Relaxed structures from a DFT study of interstitial H in amorphous Ga-Zn oxide (Ga:Zn = 5:1)

They can include metastable forms and reference structures, such as a clean host or a free molecule. Learned potentials proposed many of the starting structures, and made any amorphous part.

A periodic cell (Ga60HO102Zn12, charge +1), relaxed in r2SCAN:
175
Lattice="12.8936 0 0 0 12.8936 0 0 0 12.8936" pbc="T T T"
Ga 7.54 1.174 0.139
O 12.001 2.575 0.136
Ga 10.475 6.982 0.097
O 9.427 1.113 0.164
O 2.042 3.079 0.242
O 3.837 11.629 0.156
O 1.17 0.082 0.381
O 1.006 5.926 0.376
O 12.278 7.813 0.43
Ga 12.225 9.638 0.417
O 3.107 8.739 0.493
Ga 5.534 5.092 0.642
O 3.775 5.649 0.677
Zn 10.016 12.273 0.737
Zn 7.82 7.583 0.901
Ga 2.249 4.731 1.022
O 7.853 9.583 1.07
O 10.806 10.512 1.117
Zn 2.393 1.459 1.327
O 8.707 3.941 1.342
O 11.267 5.674 1.346
Ga 5.009 12.431 1.321
O 6.286 6.623 1.444
O 0.712 10.308 1.506
O 9.737 7.919 1.643
O 5.729 3.703 1.721
Ga 12.207 2.092 1.905
Ga 0.022 6.55 1.896
Ga 0.555 12.111 1.929
O 7.331 1.325 1.957
Ga 2.26 9.28 1.977
O 11.75 0.223 2.098
Ga 9.328 9.944 2.182
O 3.909 0.711 2.259
Ga 7.335 3.164 2.316
Ga 10.133 4.579 2.289
O 9.181 11.898 2.499
O 0.992 1.989 2.663
O 1.419 5.026 2.668
O 6.018 11.747 2.671
O 1.546 7.736 2.786
O 11.251 3.252 2.943
Ga 5.788 6.789 3.137
O 3.355 10.103 3.168
Ga 10.239 7.378 3.324
Zn 5.27 10.129 3.323
Ga 7.627 12.875 3.271
Ga 2.453 6.234 3.528
O 12.07 7.236 3.576
O 1.242 12.296 3.647
Ga 10.663 0.026 3.651
O 9.553 5.725 3.675
O 4.215 5.985 3.764
O 6.08 8.497 3.761
O 9.525 9.051 3.886
Ga 4.55 0.664 3.992
O 9.233 1.096 4.081
O 7.58 3.465 4.106
Ga 0.927 1.095 4.294
O 6.349 0.786 4.465
O 4.427 2.43 4.643
O 7.98 11.478 4.611
O 6.592 6.128 4.662
Ga 0.491 7.965 4.687
Zn 2.426 10.898 4.668
Zn 11.909 3.266 4.763
O 0.643 9.793 4.786
H 8.941 11.564 4.781
O 12.032 1.223 4.856
O 10.835 11.62 4.931
Zn 8.271 5.125 5.013
Ga 6.295 2.575 5.137
O 1.71 6.626 5.153
O 3.741 12.396 5.208
Ga 4.839 5.5 5.503
Ga 6.51 8.01 5.523
Ga 9.224 2.167 5.569
O 1.779 1.976 5.705
Ga 9.316 9.27 5.706
Ga 12.1 10.515 5.65
O 10.244 3.707 5.796
O 6.05 9.944 6.025
O 12.786 4.418 6.115
Ga 3.503 2.868 6.169
O 3.117 4.667 6.173
O 8.216 7.888 6.241
Ga 7.179 11.413 6.245
O 5.577 4.004 6.335
O 11.054 9.073 6.254
O 5.052 7.143 6.394
O 3.081 9.711 6.395
O 7.621 2.464 6.458
Ga 1.43 5.381 6.52
Zn 11.325 0.204 6.614
O 0.444 7.876 6.777
O 8.755 10.603 6.879
O 9.664 1.039 7.024
O 8.093 5.294 6.981
Ga 3.799 12.824 7.003
Ga 11.194 4.675 7.066
O 12.432 11.507 7.155
O 10.707 6.464 7.263
Ga 4.685 9.924 7.271
O 6.816 12.833 7.297
Ga 1.218 1.543 7.418
Ga 1.978 8.676 7.395
O 4.053 1.685 7.491
Ga 11.709 7.99 7.63
O 2.027 12.762 7.618
Ga 6.817 4.229 7.738
Ga 8.895 6.726 7.831
Ga 8.054 1.304 7.924
O 12.38 1.297 7.949
O 4.649 11.585 8.049
Ga 4.806 7.039 8.212
O 2.962 7.325 8.237
O 1.092 5.45 8.371
Ga 0.892 11.55 8.381
O 1.855 2.83 8.554
O 5.352 8.742 8.563
Ga 8.651 10.025 8.609
O 5.703 5.541 8.808
O 1.514 9.87 8.76
O 7.278 2.858 8.89
O 11.495 4.22 8.854
O 9.137 8.304 8.851
Ga 6.263 12.212 9.004
Ga 0.445 3.865 9.276
O 12.035 8.627 9.288
O 7.07 10.591 9.288
O 8.047 0.331 9.546
Zn 3.442 1.922 9.501
O 8.94 5.823 9.547
Ga 2.139 6.357 9.595
O 10.007 10.863 9.611
Ga 12.256 0.892 9.733
O 5.473 0.655 9.992
O 0.456 12.331 10.044
Ga 10.443 5.014 10.213
O 4.734 3.15 10.299
Ga 5.805 9.384 10.294
Ga 6.363 2.253 10.372
Ga 0.869 9.35 10.447
Ga 10.873 9.415 10.437
O 0.086 2.362 10.506
Ga 5.033 4.928 10.474
Ga 9.346 12.385 10.482
O 10.706 0.762 10.689
O 3.48 5.846 10.686
Zn 8.483 7.295 10.746
O 1.27 7.548 10.759
O 4.955 10.949 10.829
O 3.013 0.567 10.991
O 0.719 4.74 10.951
O 4.423 8.484 11.202
O 11.278 6.295 11.316
O 7.246 8.732 11.255
O 9.857 3.727 11.362
O 2.034 10.513 11.375
O 12.329 9.994 11.486
Ga 4.648 12.645 11.464
Ga 1.678 12.321 11.58
Ga 0.153 6.42 11.75
O 6.232 5.179 11.835
O 9.841 8.708 11.768
O 7.327 2.561 11.877
Ga 10.456 2.155 11.983
Ga 0.58 3.198 12.046
Ga 3.693 9.98 12.079
O 8.78 11.622 12.052
Ga 8.361 9.852 12.215
Zn 8.178 4.419 12.297
Zn 3.595 7.142 12.306
O 8.74 6.359 12.523
O 5.968 0.212 12.759

A periodic cell (Ga60HO102Zn12, charge +1), relaxed in HSE06:
175
Lattice="12.8936 0 0 0 12.8936 0 0 0 12.8936" pbc="T T T"
O 9.416 1.105 0.139
Ga 7.537 1.198 0.135
O 12 2.562 0.138
Ga 10.477 6.975 0.102
O 2.03 3.091 0.248
O 3.866 11.632 0.152
O 1.182 0.071 0.386
O 0.998 5.932 0.376
O 12.271 7.814 0.436
Ga 12.216 9.634 0.419
O 3.095 8.752 0.494
Ga 5.53 5.094 0.647
O 3.774 5.649 0.674
Zn 9.989 12.265 0.736
Zn 7.817 7.573 0.898
Ga 2.245 4.744 1.016
O 7.869 9.574 1.063
O 10.799 10.507 1.117
Zn 2.389 1.465 1.331
Ga 5.022 12.452 1.316
O 8.705 3.95 1.352
O 11.265 5.679 1.36
O 6.283 6.617 1.462
O 0.7 10.309 1.505
O 9.734 7.91 1.644
O 5.734 3.692 1.701
Ga 12.202 2.087 1.909
Ga 0.022 6.552 1.898
Ga 0.551 12.111 1.929
O 7.349 1.331 1.952
Ga 2.246 9.279 1.977
O 11.751 0.222 2.107
Ga 9.332 9.935 2.182
O 3.916 0.717 2.257
Ga 7.333 3.167 2.316
Ga 10.133 4.58 2.296
O 9.183 11.892 2.509
O 0.984 1.984 2.665
O 1.421 5.041 2.658
O 6.028 11.744 2.65
O 1.545 7.737 2.792
O 11.254 3.254 2.938
Ga 5.77 6.801 3.145
O 3.345 10.097 3.162
Ga 10.246 7.372 3.317
Zn 5.26 10.131 3.291
Ga 7.623 12.877 3.269
Ga 2.443 6.238 3.538
Ga 10.653 0.015 3.648
O 12.073 7.241 3.574
O 1.239 12.3 3.64
O 9.561 5.725 3.681
O 4.203 5.996 3.774
O 6.056 8.502 3.771
O 9.532 9.045 3.882
Ga 4.543 0.676 3.991
O 9.237 1.096 4.087
O 7.562 3.477 4.1
Ga 0.919 1.09 4.293
O 6.341 0.798 4.441
O 4.428 2.433 4.647
O 7.974 11.495 4.622
O 6.576 6.137 4.661
Ga 0.486 7.966 4.692
Zn 2.425 10.898 4.661
Zn 11.902 3.262 4.764
O 0.636 9.791 4.794
H 8.933 11.567 4.785
O 12.034 1.224 4.857
O 10.842 11.623 4.933
Zn 8.253 5.135 5.004
Ga 6.296 2.577 5.133
O 1.691 6.617 5.156
O 3.737 12.408 5.203
Ga 4.839 5.501 5.506
Ga 6.501 8.013 5.527
Ga 9.23 2.158 5.579
O 1.773 1.966 5.706
Ga 9.319 9.249 5.702
Ga 12.095 10.513 5.656
O 10.252 3.692 5.811
O 12.786 4.419 6.118
O 6.058 9.931 6.053
Ga 3.491 2.863 6.159
O 3.115 4.66 6.167
O 8.213 7.878 6.223
O 11.055 9.065 6.25
O 5.58 4.008 6.332
Ga 7.188 11.395 6.256
O 7.621 2.45 6.445
O 5.056 7.136 6.404
O 3.083 9.714 6.416
Ga 1.431 5.37 6.521
Zn 11.326 0.203 6.614
O 0.447 7.887 6.78
O 8.761 10.58 6.872
O 9.666 1.043 7.033
O 8.086 5.294 6.981
Ga 3.785 12.822 6.997
Ga 11.201 4.673 7.067
O 12.428 11.499 7.16
O 10.711 6.459 7.263
Ga 4.687 9.926 7.285
O 6.829 12.822 7.296
Ga 1.222 1.536 7.421
Ga 1.975 8.682 7.408
O 4.025 1.683 7.483
Ga 11.711 7.985 7.626
O 2.019 12.752 7.615
Ga 6.809 4.236 7.738
Ga 8.901 6.713 7.828
Ga 8.052 1.3 7.919
O 12.392 1.277 7.957
O 4.654 11.597 8.034
Ga 4.802 7.042 8.217
O 2.96 7.332 8.243
O 1.114 5.439 8.373
Ga 0.881 11.553 8.387
O 1.841 2.817 8.566
O 5.328 8.743 8.583
Ga 8.648 10.016 8.605
O 5.698 5.544 8.811
O 9.106 8.291 8.837
O 1.493 9.871 8.768
O 7.272 2.855 8.873
O 11.508 4.23 8.855
Ga 6.261 12.216 8.999
Ga 0.449 3.867 9.284
O 12.018 8.616 9.283
O 7.063 10.592 9.26
O 8.052 0.329 9.541
Zn 3.443 1.932 9.506
O 8.958 5.82 9.543
Ga 2.142 6.361 9.595
O 9.998 10.852 9.61
Ga 12.264 0.894 9.74
O 5.485 0.659 9.991
O 0.467 12.339 10.051
Ga 10.448 5.006 10.216
O 4.742 3.16 10.29
Ga 5.814 9.396 10.299
Ga 6.365 2.26 10.36
Ga 10.885 9.424 10.436
O 0.075 2.369 10.513
Ga 5.034 4.935 10.478
Ga 0.884 9.352 10.461
Ga 9.347 12.384 10.473
O 10.711 0.754 10.685
O 3.491 5.869 10.68
Zn 8.504 7.302 10.737
O 1.257 7.545 10.751
O 4.962 10.961 10.816
O 3.026 0.567 10.998
O 0.723 4.737 10.957
O 4.458 8.504 11.242
O 7.267 8.75 11.237
O 11.282 6.276 11.329
O 9.866 3.716 11.358
O 2.049 10.519 11.374
O 12.34 9.987 11.488
Ga 4.661 12.649 11.46
Ga 1.692 12.324 11.582
Ga 0.153 6.417 11.748
O 6.222 5.179 11.843
O 9.856 8.708 11.759
O 7.325 2.57 11.863
Ga 10.461 2.145 11.977
O 8.798 11.608 12.039
Ga 0.573 3.199 12.051
Ga 3.703 9.99 12.088
Ga 8.381 9.845 12.213
Zn 8.187 4.42 12.297
Zn 3.61 7.155 12.317
O 8.746 6.365 12.516
O 5.973 0.231 12.755

A periodic cell (Ga60O102Zn12), relaxed in r2SCAN:
174
Lattice="12.8936 0 0 0 12.8936 0 0 0 12.8936" pbc="T T T"
Ga 10.457 6.946 0.086
Ga 7.5 1.141 0.185
O 9.396 1.091 0.169
O 11.953 2.535 0.178
O 3.752 11.642 0.179
O 2 3.072 0.268
O 1.13 0.08 0.422
O 1.036 5.969 0.384
O 12.256 7.804 0.436
Ga 12.232 9.629 0.407
O 3.12 8.727 0.54
Ga 5.535 5.044 0.65
O 3.779 5.613 0.684
Zn 9.98 12.236 0.669
Zn 7.795 7.544 0.853
Ga 2.234 4.728 1.03
O 7.833 9.545 1.023
O 10.787 10.498 1.062
O 8.706 3.905 1.345
O 11.281 5.63 1.317
Ga 4.926 12.428 1.343
Zn 2.346 1.462 1.379
O 6.284 6.577 1.449
O 0.699 10.299 1.525
O 9.711 7.855 1.621
O 5.75 3.614 1.669
Ga 0.012 6.54 1.898
O 7.332 1.238 2.016
Ga 12.135 2.042 1.962
Ga 2.263 9.285 2.017
Ga 0.528 12.101 1.979
Ga 9.319 9.882 2.111
O 11.711 0.175 2.165
O 3.876 0.732 2.305
Ga 7.346 3.09 2.319
Ga 10.127 4.574 2.288
O 9.145 11.845 2.44
O 0.939 1.987 2.69
O 1.413 5.031 2.68
O 5.91 11.771 2.721
O 1.555 7.731 2.817
O 11.213 3.243 2.98
Ga 5.791 6.795 3.14
O 3.346 10.118 3.206
Ga 10.231 7.391 3.343
Ga 7.602 12.703 3.348
Zn 5.263 10.157 3.477
Ga 2.452 6.225 3.564
O 12.069 7.212 3.566
Ga 10.477 12.708 3.589
O 9.55 5.728 3.663
O 1.253 12.317 3.676
O 4.218 5.974 3.769
O 6.069 8.496 3.757
O 9.63 9.102 3.794
Ga 4.586 0.613 4.018
O 9.224 1.035 4.114
O 7.57 3.444 4.095
Ga 0.926 1.114 4.339
O 6.386 0.69 4.566
O 6.608 6.125 4.648
O 7.924 11.2 4.55
O 4.495 2.388 4.667
Ga 0.49 7.963 4.671
O 0.64 9.793 4.729
Zn 2.409 10.912 4.699
Zn 11.918 3.279 4.79
O 12.111 1.314 5.008
Zn 8.275 5.1 4.993
O 10.904 11.625 4.964
Ga 6.343 2.532 5.164
O 1.706 6.629 5.191
O 3.749 12.39 5.255
Ga 4.899 5.508 5.5
Ga 6.539 8.087 5.525
Ga 9.207 9.745 5.491
Ga 9.295 2.135 5.581
O 1.85 1.984 5.731
Ga 12.136 10.49 5.671
O 10.224 3.744 5.801
O 5.964 10.006 6.005
O 12.787 4.445 6.129
Ga 7.129 11.539 6.121
Ga 3.562 2.872 6.183
O 3.145 4.667 6.174
O 8.257 8.126 6.153
O 10.914 9.199 6.228
O 5.598 3.998 6.349
O 5.087 7.159 6.384
O 3.035 9.741 6.418
O 7.685 2.494 6.457
Ga 1.456 5.353 6.54
Zn 11.351 0.193 6.585
O 0.372 7.977 6.736
O 8.022 5.406 6.944
O 8.682 10.815 6.943
Ga 3.808 12.851 7.043
O 9.702 1.055 7.066
Ga 11.188 4.727 7.06
O 10.681 6.513 7.198
O 12.49 11.502 7.159
O 6.761 0.003 7.289
Ga 4.652 9.96 7.278
Ga 1.205 1.565 7.419
Ga 1.928 8.692 7.397
O 4.076 1.709 7.535
Ga 11.604 8.098 7.55
Ga 8.875 6.844 7.722
O 2.044 12.8 7.675
Ga 6.826 4.282 7.758
Ga 8.061 1.32 7.913
O 12.385 1.274 7.979
O 4.627 11.599 8.105
Ga 4.795 7.064 8.19
O 2.941 7.336 8.212
O 1.1 5.447 8.387
Ga 0.913 11.57 8.412
O 1.83 2.833 8.591
O 5.324 8.766 8.564
Ga 8.598 10.065 8.569
O 11.49 4.255 8.844
O 5.668 5.56 8.817
O 9.069 8.341 8.836
O 1.518 9.876 8.789
O 7.268 2.886 8.892
Ga 6.279 12.229 8.984
O 11.989 8.637 9.238
Ga 0.423 3.87 9.306
O 7.05 10.613 9.376
O 8.04 0.353 9.532
Zn 3.414 1.923 9.524
O 8.946 5.85 9.47
Ga 2.14 6.381 9.591
O 9.979 10.862 9.606
Ga 12.245 0.873 9.756
O 5.479 0.633 10.023
O 0.454 12.322 10.084
Ga 10.409 5.026 10.193
O 4.726 3.139 10.308
Ga 5.759 9.375 10.307
Ga 6.36 2.246 10.372
Ga 0.84 9.348 10.449
Ga 10.834 9.402 10.407
O 0.033 2.362 10.533
Ga 5.005 4.923 10.477
Ga 9.32 12.376 10.465
O 10.689 0.737 10.71
O 3.441 5.822 10.704
Zn 8.458 7.277 10.7
O 1.231 7.544 10.746
O 4.914 10.912 10.915
O 2.997 0.558 11.009
O 0.678 4.719 10.994
O 4.354 8.459 11.188
O 9.841 3.715 11.339
O 11.264 6.289 11.312
O 7.185 8.672 11.259
O 1.989 10.492 11.423
O 12.292 9.965 11.473
Ga 4.631 12.635 11.476
Ga 1.673 12.31 11.633
O 9.795 8.689 11.729
O 6.214 5.154 11.834
Ga 0.14 6.408 11.757
O 7.317 2.52 11.892
Ga 10.423 2.143 11.989
O 8.722 11.606 12.027
Ga 0.524 3.174 12.085
Ga 3.656 9.963 12.107
Ga 8.314 9.827 12.162
Zn 8.164 4.383 12.301
Zn 3.591 7.123 12.337
O 8.726 6.322 12.484
O 5.919 0.195 12.798

A periodic cell (Ga60HO102Zn12, charge -1), relaxed in r2SCAN:
175
Lattice="12.8936 0 0 0 12.8936 0 0 0 12.8936" pbc="T T T"
O 5.929 0.245 0.001
O 0.505 4.878 0.137
O 9.304 1.019 0.177
Ga 7.463 1.232 0.21
O 11.877 2.381 0.206
O 3.574 5.552 0.153
O 3.802 11.733 0.222
O 2.107 2.814 0.26
O 0.279 7.479 0.402
Zn 7.259 7.576 0.366
O 1.049 0.008 0.458
Ga 5.357 5.114 0.503
Ga 12.304 9.338 0.602
O 3.407 8.791 0.657
Ga 2.239 4.545 0.851
Zn 10.037 12.22 0.908
O 11.546 11.042 0.994
O 10.768 8.303 1.198
O 8.043 9.276 1.17
O 8.571 4.033 1.346
O 11.12 5.745 1.281
O 5.949 6.676 1.366
Zn 2.211 1.256 1.5
Ga 4.946 12.424 1.476
O 5.562 3.755 1.615
O 0.86 10.085 1.581
Ga 12.879 6.253 1.78
Ga 0.164 11.856 1.805
O 7.285 1.471 2.016
Ga 12.04 2.118 2.013
Ga 2.507 9.426 2.088
O 11.498 0.37 2.278
Ga 7.166 3.304 2.314
Ga 9.981 4.7 2.287
O 3.865 0.75 2.364
O 1.552 5.332 2.384
O 8.988 11.852 2.623
O 0.857 2.159 2.743
O 6.13 11.755 2.707
Ga 8.612 10.019 2.784
O 11.168 3.438 2.94
Ga 10.577 7.568 2.957
Ga 5.612 6.823 3.12
O 3.451 10.626 3.09
O 2.083 8.046 3.239
Ga 7.567 0.145 3.331
O 12.346 7.189 3.384
O 9.541 6.07 3.478
O 1.04 12.356 3.49
Ga 2.547 6.312 3.576
Zn 5.292 10.269 3.625
O 10.042 9.139 3.712
O 4.224 5.713 3.786
Ga 10.626 0.103 3.886
O 5.294 8.419 3.907
Ga 4.425 0.778 4.105
O 9.146 1.164 4.149
O 7.472 3.656 4.077
Ga 0.798 1.097 4.279
O 7.665 9.595 4.312
O 6.243 0.934 4.448
O 6.612 6.306 4.572
Ga 0.666 8.076 4.576
Zn 2.287 11.069 4.573
O 4.338 2.541 4.696
Zn 11.856 3.297 4.737
O 0.572 9.929 4.724
H 7.807 12.036 4.821
O 11.946 1.289 4.944
Zn 8.298 5.374 4.907
Ga 6.253 2.702 5.137
O 1.553 6.457 5.087
O 10.831 11.714 5.129
O 3.63 12.496 5.298
Ga 6.482 8.162 5.41
Ga 9.196 9.224 5.481
Ga 4.858 5.557 5.586
O 1.719 1.917 5.729
Ga 9.21 2.217 5.655
Ga 12.034 10.473 5.72
O 10.21 3.752 5.756
O 5.918 10.054 6.047
O 12.758 4.281 6.129
Ga 7.218 11.422 6.104
Ga 3.426 2.854 6.245
O 8.189 7.834 6.233
O 3.125 4.655 6.299
O 10.904 9.102 6.277
O 5.63 4.068 6.351
O 7.572 2.445 6.462
Ga 1.393 5.292 6.457
O 5.101 7.133 6.509
O 3.007 9.883 6.481
O 0.424 8.09 6.606
Zn 11.248 0.107 6.777
O 8.704 10.565 6.808
O 8.247 5.215 6.883
O 9.671 1.117 7.111
Ga 11.179 4.66 7.067
Ga 3.746 12.791 7.119
O 10.705 6.44 7.185
O 12.408 11.445 7.271
Ga 1.146 1.526 7.443
Ga 1.902 8.797 7.421
Ga 4.631 9.925 7.354
O 6.842 12.756 7.355
Ga 11.709 7.958 7.493
O 4.024 1.679 7.553
Ga 6.956 4.21 7.691
Ga 8.869 6.735 7.728
O 1.983 12.776 7.763
Ga 8.028 1.239 7.957
O 12.351 1.251 8.072
O 2.842 7.41 8.119
O 0.951 5.542 8.204
O 4.627 11.586 8.188
Ga 4.726 6.995 8.356
Ga 8.675 10.012 8.532
Ga 0.826 11.576 8.53
O 1.811 2.825 8.567
O 5.301 8.742 8.645
O 6.057 5.555 8.743
O 7.337 2.809 8.899
O 11.505 4.201 8.862
O 8.945 8.254 8.85
O 1.44 9.888 8.897
Ga 6.304 12.155 9.06
O 12.013 8.393 9.207
Ga 0.491 3.971 9.26
O 7.139 10.536 9.398
Zn 3.418 1.945 9.543
O 8.997 5.787 9.508
Ga 2.111 6.322 9.478
O 8.102 0.24 9.603
O 10.07 10.784 9.597
Ga 12.297 1.014 9.887
O 3.894 6.118 9.962
O 5.528 0.634 10.054
Ga 10.461 4.976 10.213
O 0.438 12.397 10.201
O 4.765 3.186 10.289
Ga 5.236 4.943 10.304
Ga 5.852 9.393 10.347
Ga 6.378 2.247 10.366
Ga 11.01 9.328 10.364
Ga 9.409 12.287 10.538
O 0.028 2.597 10.614
O 1.208 5.027 10.627
Zn 8.488 7.314 10.602
Ga 1.079 9.304 10.632
O 10.697 0.765 10.738
O 1.591 7.537 10.896
O 3.031 0.568 11.016
O 5.106 10.978 11.014
O 4.441 8.552 11.242
O 11.399 6.224 11.323
O 9.849 3.733 11.424
O 7.22 8.663 11.487
O 2.138 10.55 11.486
Ga 4.673 12.697 11.547
O 9.865 8.591 11.602
O 12.411 9.611 11.574
Ga 1.7 12.345 11.703
O 6.26 5.262 11.801
Ga 0.325 6.319 11.755
O 7.287 2.595 11.901
Ga 10.336 2.104 12.043
O 8.957 11.474 12.136
Zn 3.438 7.296 12.214
Ga 3.814 10.052 12.206
Ga 0.481 3.13 12.293
Zn 8.146 4.44 12.285
Ga 8.555 9.735 12.34
O 8.681 6.405 12.528
Ga 10.427 6.965 12.805

A periodic cell (Ga60HO102Zn12, charge -1), relaxed in HSE06:
175
Lattice="12.8936 0 0 0 12.8936 0 0 0 12.8936" pbc="T T T"
O 0.501 4.881 0.128
O 9.303 1.016 0.15
Ga 7.47 1.244 0.2
O 11.879 2.379 0.205
O 3.572 5.555 0.166
O 3.825 11.735 0.219
O 2.099 2.829 0.256
O 0.275 7.483 0.395
Zn 7.257 7.576 0.368
O 1.068 0.001 0.458
Ga 5.354 5.117 0.512
Ga 12.291 9.353 0.596
O 3.384 8.801 0.664
Ga 2.227 4.556 0.845
Zn 10.023 12.223 0.922
O 11.553 11.064 0.975
O 10.775 8.306 1.192
O 8.045 9.271 1.172
O 8.573 4.041 1.349
O 11.121 5.761 1.286
O 5.948 6.675 1.377
Zn 2.216 1.27 1.492
Ga 4.96 12.455 1.459
O 5.574 3.762 1.616
O 0.837 10.084 1.59
Ga 12.875 6.279 1.78
Ga 0.164 11.864 1.797
O 7.305 1.477 2.004
Ga 12.039 2.123 2.011
Ga 2.476 9.416 2.091
O 11.495 0.38 2.286
Ga 7.172 3.304 2.313
Ga 9.984 4.708 2.281
O 3.869 0.753 2.362
O 1.542 5.346 2.373
O 8.953 11.845 2.601
O 0.857 2.166 2.733
O 6.113 11.764 2.697
Ga 8.591 10.024 2.789
O 11.17 3.447 2.927
Ga 10.573 7.572 2.95
Ga 5.602 6.826 3.126
O 3.423 10.606 3.09
O 2.071 8.041 3.249
Ga 7.581 0.148 3.32
O 12.341 7.207 3.382
O 9.543 6.072 3.471
O 1.025 12.37 3.485
Ga 2.527 6.307 3.584
Zn 5.269 10.263 3.568
O 10.012 9.127 3.701
O 4.209 5.735 3.794
Ga 10.674 0.156 3.923
O 5.323 8.428 3.904
Ga 4.442 0.771 4.097
O 7.469 3.661 4.072
O 9.161 1.164 4.159
Ga 0.805 1.113 4.268
O 7.664 9.629 4.332
O 6.256 0.941 4.424
O 6.589 6.303 4.578
Ga 0.661 8.08 4.586
Zn 2.273 11.087 4.559
O 4.351 2.526 4.699
Zn 11.846 3.321 4.73
O 0.574 9.932 4.744
H 7.824 12.053 4.833
O 11.963 1.321 4.929
Zn 8.284 5.388 4.904
Ga 6.262 2.701 5.132
O 1.533 6.451 5.087
O 10.862 11.742 5.137
O 3.637 12.498 5.288
Ga 6.475 8.171 5.427
Ga 9.195 9.21 5.476
Ga 4.867 5.557 5.584
O 1.72 1.911 5.728
Ga 9.212 2.219 5.665
Ga 12.034 10.477 5.729
O 10.214 3.747 5.772
O 12.756 4.294 6.125
O 5.943 10.02 6.101
Ga 7.235 11.391 6.097
Ga 3.426 2.843 6.231
O 8.193 7.815 6.21
O 10.914 9.088 6.246
O 5.63 4.064 6.346
O 3.122 4.64 6.277
O 7.571 2.436 6.455
Ga 1.399 5.283 6.454
O 5.102 7.124 6.52
O 3.017 9.879 6.519
O 0.43 8.093 6.614
Zn 11.224 0.075 6.822
O 8.722 10.546 6.811
O 8.235 5.215 6.885
O 9.672 1.126 7.118
Ga 11.185 4.663 7.069
Ga 3.735 12.779 7.109
O 10.704 6.439 7.185
O 12.387 11.416 7.302
O 6.865 12.736 7.347
Ga 1.152 1.512 7.441
Ga 1.904 8.794 7.438
Ga 4.638 9.92 7.382
O 3.994 1.666 7.545
Ga 11.706 7.96 7.48
Ga 6.948 4.208 7.69
Ga 8.87 6.727 7.725
O 1.969 12.751 7.737
Ga 8.027 1.23 7.952
O 12.362 1.224 8.077
O 2.84 7.407 8.132
O 0.98 5.52 8.203
O 4.635 11.595 8.178
Ga 4.723 6.989 8.363
Ga 8.664 10.005 8.535
Ga 0.82 11.57 8.537
O 1.795 2.803 8.578
O 6.046 5.543 8.746
O 5.282 8.733 8.675
O 8.899 8.244 8.838
O 7.33 2.799 8.884
O 11.516 4.21 8.861
O 1.42 9.881 8.911
Ga 6.311 12.155 9.045
O 11.977 8.386 9.194
Ga 0.495 3.969 9.262
O 7.128 10.534 9.391
Zn 3.418 1.952 9.544
O 9.012 5.788 9.505
Ga 2.113 6.317 9.485
O 8.114 0.234 9.596
O 10.057 10.774 9.602
Ga 12.308 1.013 9.892
O 3.893 6.109 9.962
O 5.548 0.625 10.053
Ga 10.465 4.973 10.212
O 0.458 12.406 10.204
O 4.774 3.183 10.281
Ga 5.234 4.939 10.309
Ga 6.383 2.243 10.356
Ga 11.012 9.332 10.362
Ga 5.855 9.392 10.361
Ga 9.41 12.284 10.542
O 0.024 2.598 10.618
O 1.197 5.034 10.625
Zn 8.497 7.317 10.599
Ga 1.091 9.305 10.648
O 10.708 0.756 10.733
O 1.587 7.535 10.897
O 3.046 0.563 11.017
O 5.099 10.971 11.014
O 11.395 6.22 11.327
O 4.468 8.55 11.287
O 9.859 3.725 11.418
O 7.229 8.67 11.49
O 2.147 10.551 11.493
Ga 4.686 12.691 11.537
O 9.87 8.594 11.6
O 12.414 9.609 11.567
Ga 1.718 12.346 11.703
O 6.249 5.252 11.809
Ga 0.316 6.322 11.754
O 7.289 2.597 11.886
Ga 10.345 2.097 12.031
O 8.963 11.464 12.132
Zn 3.428 7.305 12.234
Ga 3.82 10.055 12.218
Ga 0.475 3.137 12.293
Zn 8.152 4.438 12.285
Ga 8.56 9.731 12.345
O 8.684 6.41 12.525
Ga 10.427 6.969 12.801
O 5.936 0.26 12.883
